Relaxed structures from a DFT study of the intrinsic stacking fault on (111) in a random zinc-blende Ga0.667In0.333As alloy

They can include metastable forms and reference structures, such as a clean host or a free molecule. Learned potentials proposed many of the starting structures, and made any amorphous part.

The alloy (As72Ga48In24), relaxed in r2SCAN:
144
Lattice="12.3309 -7.1192 0 0 14.2385 0 0 -2.3731 20.1641" pbc="T T T"
In 10.257 1.143 0.349
In 10.309 -5.906 0.405
Ga 6.072 1.176 0.403
Ga 2.126 1.25 0.372
Ga 8.111 4.749 0.436
Ga 0.079 4.756 0.407
Ga 2.137 8.222 0.405
In 0.029 11.871 0.383
Ga 4.155 -2.398 0.451
In 8.194 -2.387 0.465
Ga 4.097 4.75 0.452
Ga 6.103 8.248 0.463
As 2.05 1.35 2.848
As 4.247 -2.47 2.915
As 6.016 1.09 2.878
As 4.11 4.741 2.932
As 0.022 4.799 2.907
As 8.083 4.795 2.883
As 2.183 8.2 2.879
As 6.2 8.279 2.937
As 10.308 -5.755 3.019
As 10.234 1.03 2.955
As 12.313 4.773 2.968
As 8.213 -2.386 3.087
In 2.148 -1.125 3.719
Ga 4.098 2.392 3.745
Ga 0.043 2.486 3.748
Ga 4.163 9.415 3.706
Ga 8.208 -4.747 3.801
Ga 10.282 -1.258 3.794
Ga 6.167 -1.197 3.8
In 8.136 2.342 3.802
Ga 2.095 5.891 3.756
Ga 6.104 5.949 3.764
In 10.194 6.001 3.843
In 0.026 9.423 3.773
As 10.178 -1.234 6.249
As 4.142 2.389 6.249
As 0.055 2.517 6.216
As 2.155 5.875 6.237
As 4.104 9.334 6.164
As 8.306 -4.849 6.26
As 2.189 -1.099 6.313
As 6.163 -1.07 6.272
As 6.157 5.914 6.251
As 8.18 2.39 6.429
As 12.186 2.448 6.373
As 10.156 5.89 6.452
Ga 10.285 -3.569 7.003
In 6.162 -3.577 7.099
Ga 8.213 0.019 7.107
Ga 4.155 0.07 7.127
Ga 2.127 3.56 7.074
Ga 6.138 3.594 7.121
Ga 4.138 7.059 7.1
Ga 8.142 7.087 7.15
In 0.009 0.059 7.163
Ga 10.186 3.574 7.239
In 0.004 7.084 7.163
In 2.082 10.672 7.158
As 10.305 -3.575 9.443
As 4.073 -0.079 9.593
As 8.334 0.062 9.565
As 2.194 3.486 9.552
As 6.146 3.7 9.59
As 4.061 7.118 9.611
As 8.061 7.096 9.615
As 6.018 -3.637 9.719
As 10.261 3.632 9.706
As 0.127 -0.053 9.774
As 0.051 7.239 9.772
As 2.07 10.665 9.772
Ga 10.305 1.262 10.435
Ga 4.104 4.779 10.44
In 10.243 -5.961 10.473
Ga 4.07 -2.374 10.533
In 8.213 -2.405 10.471
Ga 2.148 1.177 10.474
In 6.161 1.231 10.473
In 0.06 4.711 10.495
Ga 8.172 4.791 10.476
Ga 2.108 8.337 10.541
Ga 6.071 8.264 10.519
Ga 0.038 11.835 10.509
As 10.263 1.166 12.877
As 4.048 4.778 12.939
As 4.156 -2.315 13.014
As 2.181 1.264 12.958
As 8.084 4.832 12.974
As 6.128 8.31 13.023
As 2.192 8.357 13.02
As 0.133 11.812 12.964
As 10.162 -5.896 13.09
As 12.324 -2.56 13.121
As 8.22 -2.519 13.095
As 6.052 1.273 13.102
Ga 6.063 3.638 13.806
In 10.259 3.585 13.85
Ga 4.139 7.084 13.806
Ga 8.161 7.157 13.842
Ga 2.157 10.704 13.833
Ga 6.129 -3.574 13.851
In 0.043 0.036 13.856
Ga 4.083 0.016 13.877
In 8.185 -0.026 13.881
Ga 2.104 3.543 13.88
In 0.033 7.084 13.873
Ga 10.249 -3.607 13.968
As 6.126 -3.429 16.333
As 6.058 3.617 16.277
As 4.108 6.972 16.267
As 8.36 7.201 16.309
As 2.079 10.77 16.321
As 10.272 -3.543 16.443
As 3.967 -0.044 16.36
As 2.052 3.532 16.378
As 12.229 -0.08 16.509
As 0.019 0.034 16.488
As 8.304 -0.033 16.487
As 10.413 3.498 16.477
Ga 10.334 -5.876 17.209
Ga 8.198 -2.378 17.209
Ga 4.077 -2.349 17.221
In 6.109 1.175 17.236
Ga 0.019 4.691 17.23
Ga 4.073 4.703 17.218
In 8.226 4.752 17.221
In 2.072 8.296 17.229
In 6.164 8.313 17.188
Ga 0.072 11.91 17.209
Ga 2.041 1.207 17.256
Ga 10.272 1.173 17.294
As 10.384 -5.825 19.666
As 4.092 -2.411 19.723
As 0.158 -2.296 19.656
As 8.05 -2.341 19.657
As 2.105 1.213 19.737
As 10.14 1.268 19.73
As 0.132 4.69 19.696
As 4.133 4.685 19.719
As 8.107 4.71 19.833
As 2.19 8.204 19.847
As 6.082 8.19 19.802
As 6.094 1.172 19.863

The alloy (As72Ga48In24), relaxed in r2SCAN:
144
Lattice="12.3309 -7.1192 0 0 14.2385 0 2.0552 1.1865 20.1634" pbc="T T T"
In 10.303 -5.896 0.404
In 10.265 1.146 0.353
Ga 6.075 1.173 0.403
Ga 2.128 1.255 0.382
Ga 8.115 4.749 0.434
Ga 0.085 4.76 0.411
In 12.35 4.753 0.378
Ga 2.135 8.22 0.404
In 8.193 -2.381 0.456
Ga 4.097 4.749 0.453
Ga 6.1 8.247 0.46
Ga 4.149 11.847 0.454
As 12.355 -2.325 2.907
As 6.013 1.084 2.877
As 2.048 1.344 2.859
As 4.109 4.737 2.933
As 8.083 4.79 2.879
As 2.181 8.194 2.879
As 6.197 8.276 2.936
As 4.243 11.769 2.917
As 10.239 1.025 2.957
As 12.308 4.773 2.963
As 10.307 8.479 3.022
As 8.209 -2.391 3.079
Ga 4.096 2.39 3.748
Ga 4.161 9.416 3.706
In 2.142 13.106 3.731
Ga 12.372 -4.633 3.756
Ga 10.28 -1.267 3.787
Ga 6.168 -1.201 3.798
In 8.136 2.336 3.79
In 12.359 2.308 3.77
Ga 2.095 5.886 3.758
Ga 6.105 5.947 3.76
In 10.191 5.995 3.848
Ga 8.208 9.489 3.8
As 12.387 -4.592 6.228
As 10.177 -1.242 6.24
As 2.153 5.876 6.238
As 6.161 5.915 6.247
As 4.108 9.344 6.166
As 6.171 -1.069 6.268
As 4.141 2.393 6.252
As 8.309 9.388 6.26
As 2.191 13.136 6.328
As 8.182 2.387 6.414
As 12.196 2.466 6.368
As 10.158 5.88 6.458
Ga 10.28 -3.572 7.022
Ga 8.223 0.02 7.097
In 12.325 -0.021 7.131
Ga 4.164 0.07 7.123
Ga 2.13 3.565 7.097
Ga 6.143 3.592 7.107
Ga 4.136 7.063 7.082
Ga 8.148 7.084 7.149
In 6.172 10.666 7.103
Ga 10.181 3.557 7.244
In 12.335 7.184 7.157
In 2.091 10.669 7.192
As 10.291 -3.579 9.469
As 4.091 -0.085 9.587
As 8.344 0.057 9.554
As 2.2 3.49 9.585
As 6.153 3.687 9.571
As 4.052 7.116 9.585
As 8.062 7.09 9.614
As 12.358 0.136 9.732
As 10.247 3.598 9.714
As 6.035 10.604 9.722
As 12.446 7.069 9.762
As 2.074 10.65 9.815
Ga 4.139 4.791 10.431
In 8.213 -2.381 10.514
In 12.38 -2.372 10.47
Ga 2.155 1.152 10.455
In 6.183 1.225 10.468
Ga 10.295 1.23 10.498
Ga 12.344 4.714 10.474
Ga 8.167 4.78 10.468
Ga 2.085 8.292 10.537
Ga 6.058 8.256 10.484
In 10.235 8.272 10.507
Ga 4.088 11.864 10.543
As 2.221 1.152 12.924
As 12.318 4.725 12.911
As 4.212 4.82 12.925
As 10.253 1.046 12.977
As 8.092 4.832 12.964
As 2.064 8.136 13.012
As 6.097 8.329 12.97
As 4.236 11.944 13.022
As 12.224 -2.368 13.089
As 6.218 1.233 13.1
As 10.131 8.397 13.133
As 8.203 -2.355 13.156
In 10.206 3.527 13.827
Ga 6.138 3.594 13.843
Ga 8.101 7.161 13.823
Ga 6.177 10.651 13.817
Ga 10.232 -3.51 13.93
Ga 4.204 0.035 13.864
Ga 8.209 0.009 13.894
Ga 12.306 -0.035 13.871
In 2.105 3.592 13.874
Ga 4.138 7.098 13.859
In 12.355 7.155 13.851
In 2.094 10.634 13.868
As 4.131 0.092 16.344
As 6.023 3.534 16.336
As 8.101 7.155 16.29
As 6.157 10.529 16.278
As 10.427 -3.47 16.376
As 12.327 0.028 16.378
As 8.199 0.147 16.362
As 10.347 3.531 16.444
As 4.089 7.089 16.361
As 2.077 3.592 16.5
As 12.488 7.059 16.479
As 1.957 10.593 16.503
In 8.211 -2.357 17.197
Ga 12.405 -2.291 17.211
Ga 2.131 1.234 17.233
Ga 6.135 1.229 17.214
Ga 10.273 1.196 17.204
Ga 2.062 8.246 17.216
Ga 6.114 8.253 17.214
In 10.284 8.295 17.214
In 4.123 11.853 17.241
In 8.163 4.722 17.25
Ga 12.322 4.727 17.267
Ga 4.098 4.771 17.253
As 12.447 -2.25 19.667
As 6.146 1.156 19.719
As 10.117 1.228 19.653
As 2.212 1.271 19.674
As 4.163 4.775 19.735
As 12.192 4.824 19.709
As 2.186 8.248 19.686
As 6.185 8.243 19.716
As 10.162 8.269 19.828
As 8.129 11.754 19.809
As 8.152 4.729 19.871
As 4.24 11.766 19.855

The alloy (As72Ga48In24), relaxed in r2SCAN:
144
Lattice="12.3309 -7.1192 0 0 14.2385 0 -2.0552 1.1865 20.1655" pbc="T T T"
In 10.309 -5.903 0.405
Ga 4.156 -2.4 0.447
In 10.256 1.141 0.355
Ga 6.08 1.173 0.406
Ga 2.128 1.254 0.375
Ga 0.084 4.755 0.401
Ga 8.116 4.753 0.438
Ga 2.143 8.218 0.398
In 0.025 11.867 0.381
In 8.187 -2.376 0.464
Ga 4.1 4.752 0.454
Ga 6.102 8.248 0.464
As 6.023 1.087 2.88
As 2.051 1.348 2.851
As 4.113 4.738 2.935
As 0.027 4.792 2.901
As 8.086 4.795 2.884
As 2.19 8.191 2.872
As 6.2 8.277 2.942
As 4.253 11.763 2.91
As 10.309 -5.762 3.023
As 10.236 1.024 2.959
As -0.018 11.892 2.964
As 8.208 -2.387 3.085
In 2.154 -1.132 3.709
Ga 4.1 2.388 3.744
Ga 4.162 9.413 3.71
Ga 10.283 -1.269 3.784
Ga 6.165 -1.197 3.806
In 8.14 2.345 3.802
Ga 0.041 2.485 3.753
Ga 2.096 5.885 3.758
Ga 6.106 5.947 3.77
In 0.034 9.422 3.753
Ga 8.21 9.491 3.802
In 10.195 5.995 3.855
As 10.172 -1.242 6.236
As 4.136 2.389 6.248
As 0.046 2.522 6.223
As 2.145 5.876 6.239
As 4.093 9.342 6.17
As 2.197 -1.103 6.302
As 6.161 -1.06 6.278
As 6.151 5.916 6.259
As 8.303 9.398 6.264
As -0.137 9.579 6.348
As 8.178 2.405 6.429
As 10.149 5.884 6.466
Ga 10.279 -3.567 7.031
Ga 8.223 0.033 7.084
In 0.014 0.05 7.135
Ga 4.148 0.072 7.139
Ga 2.123 3.556 7.079
Ga 6.124 3.593 7.13
In -0.014 7.098 7.129
Ga 4.127 7.063 7.096
In 6.156 10.67 7.098
Ga 10.202 3.558 7.245
Ga 8.136 7.097 7.154
In 2.075 10.68 7.18
As 10.299 -3.574 9.48
As 8.351 0.073 9.535
As 4.061 -0.08 9.611
As 2.191 3.474 9.559
As 6.128 3.686 9.6
As 4.041 7.12 9.604
As 8.053 7.104 9.617
As 0.14 -0.073 9.738
As 10.283 3.597 9.716
As 0.022 7.256 9.73
As 6.009 10.614 9.717
As 2.054 10.666 9.8
Ga 8.192 4.77 10.395
In 8.194 -2.368 10.46
Ga 2.126 1.167 10.497
In 6.18 1.2 10.462
Ga 10.297 1.231 10.511
In 0.075 4.749 10.467
Ga 4.087 4.787 10.451
In 10.27 8.248 10.452
Ga 2.068 8.323 10.52
Ga 6.045 8.276 10.503
Ga 0.027 11.849 10.554
Ga 4.059 11.862 10.558
As 8.213 4.733 12.847
As 10.266 1.026 12.996
As 2.117 1.232 12.994
As 3.987 4.828 12.951
As 2.016 8.329 12.994
As 6.027 8.375 12.994
As 0.115 11.918 13.032
As 10.409 -5.971 13.06
As 4.086 -2.341 13.05
As 8.131 -2.34 13.081
As 6.163 1.049 13.086
As 0.109 4.801 13.087
Ga 6.118 -3.518 13.834
Ga 0.114 0.026 13.846
In 6.113 3.555 13.828
Ga 4.02 7.159 13.807
Ga 2.085 10.657 13.805
In 10.298 -3.524 13.944
Ga 4.084 0.002 13.871
Ga 8.212 -0.032 13.921
In 10.292 3.515 13.868
Ga 2.061 3.563 13.867
Ga 0.028 7.123 13.869
In 8.201 7.131 13.869
As 6.314 -3.482 16.306
As 0.04 0.093 16.334
As 4.08 0.135 16.345
As 4.008 7.152 16.276
As 2.06 10.537 16.267
As 8.229 0.021 16.411
As 1.935 3.513 16.355
As 6.245 3.536 16.446
As -0.018 7.107 16.37
As 10.172 3.478 16.504
As 8.358 7.051 16.493
As 10.29 -3.525 16.552
Ga 10.353 -5.899 17.224
In 4.119 -2.366 17.185
Ga 8.272 -2.303 17.222
Ga 10.288 1.135 17.237
Ga 2.034 1.215 17.235
Ga 6.156 1.193 17.187
Ga 0.001 4.775 17.246
Ga 2.02 8.259 17.201
In 6.168 8.308 17.22
In 0.019 11.854 17.229
In 4.065 4.725 17.258
Ga 8.209 4.725 17.288
As 6 1.226 19.641
As 8.322 -2.255 19.676
As 2.04 1.152 19.732
As -1.895 1.261 19.668
As 0.059 4.776 19.732
As 8.082 4.821 19.726
As 2.083 8.243 19.709
As -1.925 8.25 19.7
As 6.051 8.273 19.833
As 4.027 11.75 19.799
As 0.133 11.762 19.847
As 4.044 4.731 19.878

The alloy (As72Ga48In24), relaxed in r2SCAN:
144
Lattice="12.3309 -7.1192 0 0 14.2385 0 2.0552 1.1865 20.1636" pbc="T T T"
In 10.277 1.164 0.348
In 10.316 -5.884 0.401
Ga 6.069 1.169 0.426
Ga 2.119 1.254 0.383
Ga 0.098 4.77 0.409
Ga 8.127 4.75 0.43
In 12.354 4.758 0.371
Ga 2.145 8.219 0.419
Ga 4.147 11.83 0.447
In 8.203 -2.382 0.468
Ga 4.088 4.744 0.451
Ga 6.101 8.248 0.469
As 12.362 -2.319 2.908
As 6.015 1.085 2.897
As 2.044 1.35 2.858
As 4.106 4.732 2.932
As 8.094 4.788 2.879
As 2.188 8.196 2.892
As 6.199 8.277 2.943
As 4.244 11.759 2.914
As 10.244 1.036 2.954
As 12.309 4.777 2.955
As 10.311 8.485 3.022
As 8.214 -2.388 3.087
Ga 4.166 9.412 3.723
In 2.145 13.107 3.715
Ga 12.371 -4.628 3.76
Ga 10.285 -1.258 3.782
Ga 6.164 -1.206 3.804
In 8.141 2.34 3.805
In 12.363 2.314 3.769
Ga 4.092 2.387 3.754
Ga 2.099 5.886 3.767
Ga 6.107 5.941 3.751
In 10.196 6 3.847
Ga 8.21 9.492 3.806
As 12.379 -4.594 6.232
As 10.178 -1.232 6.235
As 2.153 5.868 6.247
As 6.157 5.906 6.236
As 4.106 9.333 6.183
As 6.162 -1.074 6.277
As 4.131 2.379 6.256
As 8.306 9.395 6.266
As 2.18 13.129 6.309
As 8.18 2.392 6.432
As 12.189 2.467 6.365
As 10.156 5.883 6.458
Ga 10.279 -3.558 7.022
Ga 8.219 0.019 7.098
In 12.33 -0.018 7.132
Ga 4.145 0.053 7.127
Ga 2.125 3.554 7.1
Ga 6.128 3.588 7.11
Ga 4.141 7.047 7.093
Ga 8.14 7.085 7.136
In 6.166 10.664 7.121
In 12.338 7.179 7.162
In 2.084 10.669 7.183
Ga 10.188 3.566 7.257
As 10.3 -3.553 9.468
As 4.062 -0.105 9.592
As 8.346 0.062 9.554
As 2.194 3.474 9.588
As 6.134 3.688 9.573
As 4.067 7.097 9.599
As 8.059 7.09 9.595
As 12.377 0.147 9.731
As 10.265 3.614 9.734
As 6.032 10.609 9.746
As 12.452 7.066 9.771
As 2.072 10.653 9.803
In 6.157 1.213 10.421
Ga 8.161 4.777 10.435
In 10.236 8.279 10.449
In 8.212 -2.374 10.517
In 12.4 -2.358 10.467
Ga 2.145 1.149 10.491
Ga 10.307 1.241 10.474
Ga 12.369 4.722 10.514
Ga 4.112 4.767 10.464
Ga 2.113 8.306 10.518
Ga 6.068 8.256 10.486
Ga 4.071 11.846 10.569
As 10.265 1.095 12.928
As 8.052 4.8 12.897
As 6.032 1.112 13.028
As 2.168 1.15 12.968
As 4.088 4.716 12.965
As 12.438 4.802 12.955
As 2.207 8.232 12.977
As 6.133 8.297 12.962
As 10.146 8.452 13.047
As 8.21 -2.349 13.15
As 12.361 -2.238 13.079
As 4.123 11.84 13.053
In 8.162 2.35 13.837
Ga 2.119 5.936 13.85
Ga 6.07 5.962 13.801
In 10.232 5.954 13.782
Ga 4.147 9.467 13.82
Ga 8.103 9.513 13.842
Ga 2.107 13.07 13.843
In 12.378 -4.712 13.888
Ga 6.13 -1.187 13.858
Ga 10.289 -1.175 13.882
In 12.388 2.335 13.869
Ga 4.111 2.383 13.856
As 6.135 -1.057 16.312
As 2.105 5.947 16.341
As 6.056 5.953 16.299
As 4.093 9.385 16.306
As 8.068 9.405 16.297
As 1.95 13.145 16.339
As 10.413 -1.13 16.36
As 4.141 2.422 16.357
As 10.336 5.836 16.385
As 12.441 -4.644 16.504
As 8.218 2.242 16.451
As 12.365 2.358 16.516
In 8.226 -2.367 17.187
Ga 12.429 -2.286 17.196
Ga 2.123 1.249 17.192
Ga 6.133 1.205 17.243
Ga 10.289 1.177 17.238
Ga 12.336 4.744 17.212
Ga 4.097 4.765 17.203
Ga 6.094 8.249 17.208
Ga 2.097 8.262 17.206
In 10.266 8.302 17.232
In 4.081 11.851 17.211
In 8.161 4.714 17.275
As 12.463 -2.233 19.664
As 6.137 1.144 19.748
As 10.116 1.233 19.688
As 2.214 1.273 19.651
As 4.158 4.767 19.709
As 12.203 4.839 19.675
As 6.187 8.237 19.721
As 2.204 8.262 19.689
As 4.232 11.752 19.838
As 8.143 11.75 19.808
As 8.151 4.726 19.897
As 10.166 8.277 19.85

The alloy (As72Ga48In24), relaxed in r2SCAN:
144
Lattice="12.3309 -7.1192 0 0 14.2385 0 -2.0552 1.1865 20.1662" pbc="T T T"
In 10.241 1.165 0.347
In 10.284 -5.88 0.421
In 8.195 -2.377 0.439
Ga 6.073 1.172 0.424
Ga 2.116 1.259 0.371
Ga 4.101 4.742 0.445
Ga 0.082 4.766 0.421
Ga 8.104 4.754 0.434
Ga 2.146 8.224 0.424
In 0.001 11.884 0.356
Ga 6.109 8.247 0.466
Ga 4.155 11.832 0.471
As 6.018 1.089 2.894
As 2.045 1.347 2.851
As 4.112 4.73 2.928
As 0.024 4.797 2.915
As 8.082 4.794 2.879
As 2.19 8.195 2.895
As 6.203 8.277 2.943
As 4.248 11.759 2.93
As -0.03 11.896 2.944
As 10.301 -5.752 3.034
As 10.232 1.038 2.954
As 8.211 -2.385 3.066
In 2.139 -1.134 3.712
Ga 4.168 9.409 3.728
Ga 10.277 -1.257 3.779
Ga 6.17 -1.203 3.802
In 8.138 2.347 3.81
Ga 4.093 2.386 3.752
Ga 0.041 2.487 3.758
Ga 2.102 5.884 3.762
Ga 6.104 5.944 3.759
In 10.191 5.997 3.845
In 0.03 9.432 3.759
Ga 8.205 9.499 3.808
As 10.176 -1.235 6.231
As 0.054 2.52 6.228
As 2.161 5.871 6.244
As 6.162 5.904 6.244
As 4.108 9.331 6.189
As 2.188 -1.109 6.308
As 6.168 -1.075 6.273
As 4.136 2.381 6.254
As 8.308 9.396 6.266
As 8.183 2.394 6.436
As -0.134 9.584 6.357
As 10.156 5.88 6.456
Ga 10.284 -3.561 7.016
Ga 8.219 0.021 7.094
Ga 4.154 0.057 7.125
Ga 2.128 3.558 7.092
Ga 6.129 3.586 7.123
Ga 4.15 7.046 7.104
In -0.001 7.098 7.122
Ga 8.142 7.086 7.14
In 6.168 10.663 7.119
In 0.007 0.054 7.152
In 2.085 10.673 7.191
Ga 10.197 3.562 7.251
As 10.296 -3.562 9.46
As 8.337 0.06 9.547
As 4.068 -0.098 9.591
As 2.189 3.482 9.577
As 6.132 3.682 9.591
As 4.08 7.097 9.611
As 8.056 7.085 9.601
As 10.27 3.605 9.725
As 0.036 7.26 9.722
As 6.029 10.603 9.742
As 0.113 -0.06 9.76
As 2.065 10.66 9.814
Ga 8.176 4.766 10.425
In 10.233 8.272 10.447
In 8.21 -2.379 10.496
Ga 2.135 1.155 10.454
In 6.164 1.208 10.455
Ga 10.295 1.233 10.47
In 0.06 4.756 10.462
Ga 4.107 4.765 10.478
Ga 2.11 8.3 10.489
Ga 6.082 8.262 10.523
Ga 0.024 11.846 10.534
Ga 4.078 11.852 10.561
As 10.252 1.087 12.924
As 2.156 1.155 12.918
As 8.09 4.789 12.881
As 2.213 8.216 12.936
As 10.157 -5.794 13.044
As 4.145 -2.391 13.042
As 4.085 4.71 12.984
As 6.163 8.311 13.014
As 0.09 11.931 12.985
As 8.222 -2.349 13.122
As 6.063 1.105 13.071
As 0.017 4.868 13.075
Ga 2.124 -1.154 13.786
Ga 4.094 2.347 13.828
Ga 2.092 5.935 13.842
Ga 6.109 5.936 13.767
In 0.065 9.432 13.812
Ga 4.126 9.471 13.79
Ga 8.163 -4.691 13.893
Ga 6.165 -1.207 13.889
Ga 10.28 -1.181 13.882
In 0.051 2.396 13.894
In 8.187 2.368 13.898
In 10.218 5.974 13.866
As 6.234 5.851 16.236
As 2.032 -1.046 16.26
As 4.094 2.249 16.311
As 1.967 5.959 16.328
As 3.977 9.416 16.257
As 8.309 -4.64 16.37
As 10.314 -1.161 16.368
As 6.292 -1.14 16.36
As -0.015 9.375 16.439
As 0.042 2.409 16.515
As 8.258 2.375 16.535
As 10.164 6.013 16.496
Ga 10.299 -5.854 17.221
In 4.105 -2.366 17.178
Ga 8.304 -2.305 17.179
Ga 6.156 1.192 17.18
In 4.092 4.706 17.22
Ga -0.008 4.784 17.234
Ga 8.179 4.755 17.229
Ga 2.023 8.25 17.23
In 6.164 8.296 17.186
Ga 10.299 1.14 17.265
Ga 2.062 1.195 17.257
In 0.007 11.863 17.252
As 5.984 1.235 19.644
As 8.344 -2.245 19.652
As -1.931 1.295 19.675
As 0.043 4.785 19.732
As 8.056 4.842 19.687
As 2.087 8.24 19.737
As -1.927 8.266 19.734
As 2.04 1.138 19.759
As 6.051 8.269 19.815
As 4.022 11.747 19.801
As 4.045 4.718 19.857
As 0.125 11.767 19.874

The alloy (As72Ga48In24), relaxed in r2SCAN:
144
Lattice="12.3309 -7.1192 0 0 14.2385 0 0 -2.3731 20.1641" pbc="T T T"
In 10.307 -5.887 0.425
Ga 6.073 1.168 0.407
In 10.258 1.156 0.36
Ga 2.129 1.25 0.393
Ga 4.101 4.744 0.447
Ga 8.113 4.744 0.428
Ga 0.093 4.778 0.402
Ga 2.148 8.225 0.424
In 0.022 11.884 0.351
Ga 4.154 -2.404 0.45
In 8.184 -2.364 0.456
Ga 6.098 8.249 0.48
As 4.248 -2.477 2.916
As 6.018 1.084 2.883
As 2.05 1.343 2.865
As 4.112 4.734 2.928
As 0.031 4.803 2.904
As 8.085 4.788 2.877
As 12.307 4.776 2.94
As 2.19 8.195 2.895
As 10.309 -5.758 3.038
As 10.235 1.031 2.963
As 6.197 8.278 2.953
As 8.21 -2.383 3.079
In 2.142 -1.139 3.716
Ga 4.098 2.389 3.749
Ga 4.165 9.415 3.728
Ga 8.208 -4.741 3.804
Ga 10.283 -1.261 3.785
Ga 6.166 -1.202 3.804
In 8.136 2.342 3.808
Ga 0.044 2.493 3.754
Ga 2.103 5.885 3.766
Ga 6.106 5.941 3.761
In 10.194 5.99 3.847
In 0.029 9.433 3.759
As 10.177 -1.229 6.238
As 0.051 2.529 6.224
As 2.161 5.873 6.247
As 6.157 5.907 6.247
As 4.106 9.34 6.188
As 8.308 -4.839 6.263
As 2.185 -1.111 6.31
As 6.164 -1.07 6.275
As 4.137 2.389 6.252
As 8.183 2.395 6.435
As 12.189 2.468 6.358
As 10.154 5.882 6.458
Ga 10.282 -3.555 7.018
In 6.17 -3.573 7.119
Ga 8.217 0.023 7.1
In 0.008 0.06 7.145
Ga 4.149 0.063 7.116
Ga 2.124 3.556 7.095
Ga 6.133 3.586 7.125
In 0.004 7.103 7.127
Ga 4.145 7.055 7.106
Ga 8.139 7.089 7.134
In 2.078 10.668 7.19
Ga 10.193 3.565 7.262
As 10.296 -3.561 9.461
As 4.063 -0.098 9.576
As 8.337 0.059 9.557
As 2.184 3.471 9.58
As 6.14 3.673 9.593
As 4.075 7.1 9.617
As 8.052 7.084 9.593
As 6.033 -3.637 9.742
As 10.27 3.602 9.74
As 0.052 7.256 9.729
As 0.116 -0.062 9.752
As 2.062 10.645 9.81
In 10.232 -5.971 10.427
Ga 4.108 4.759 10.447
Ga 8.174 4.776 10.438
Ga 4.067 -2.386 10.527
In 8.211 -2.379 10.508
Ga 2.136 1.142 10.468
In 6.152 1.198 10.462
Ga 10.31 1.221 10.469
In 0.058 4.754 10.473
Ga 2.113 8.298 10.538
Ga 6.08 8.26 10.522
Ga 0.034 11.846 10.527
As 2.155 1.139 12.941
As 10.27 1.069 12.92
As 4.08 4.706 12.936
As 8.082 4.82 12.899
As 10.151 -5.79 13.019
As 4.124 -2.382 12.994
As 2.208 8.226 13.002
As 6.155 8.312 13.014
As 0.106 11.941 12.974
As 8.213 -2.35 13.139
As 6.028 1.091 13.081
As 0.01 4.872 13.089
Ga 2.135 -1.17 13.838
Ga 4.075 2.376 13.832
In 8.181 2.358 13.796
Ga 2.11 5.906 13.841
Ga 6.064 5.937 13.77
In 0.042 9.464 13.849
Ga 4.144 9.515 13.791
Ga 8.161 -4.703 13.887
Ga 6.124 -1.239 13.875
Ga 10.27 -1.188 13.922
In 0.042 2.39 13.876
In 10.247 5.986 13.851
As 6.029 5.849 16.244
As 6.148 -1.319 16.341
As 2.092 -1.139 16.348
As 3.995 2.405 16.321
As 2.051 5.825 16.322
As 4.089 9.627 16.26
As 8.34 -4.707 16.36
As 10.306 -1.182 16.422
As 8.299 2.308 16.397
As 0.042 2.378 16.493
As 12.227 2.457 16.479
As 10.377 6.042 16.477
Ga 10.344 -5.859 17.236
Ga 4.087 -2.357 17.215
Ga 8.223 -2.373 17.169
In 6.118 1.146 17.23
Ga 2.058 1.193 17.245
Ga 10.265 1.173 17.243
Ga 0.03 4.729 17.215
Ga 4.062 4.702 17.207
In 8.211 4.767 17.245
In 2.062 8.29 17.225
In 6.155 8.304 17.177
Ga 0.063 11.947 17.204
As 8.057 -2.318 19.635
As 10.389 -5.798 19.694
As 4.088 -2.417 19.729
As 0.155 -2.265 19.662
As 2.111 1.204 19.737
As 10.136 1.267 19.698
As 0.139 4.725 19.697
As 4.136 4.682 19.722
As 6.081 8.185 19.801
As 6.095 1.158 19.863
As 8.106 4.718 19.86
As 2.188 8.198 19.85
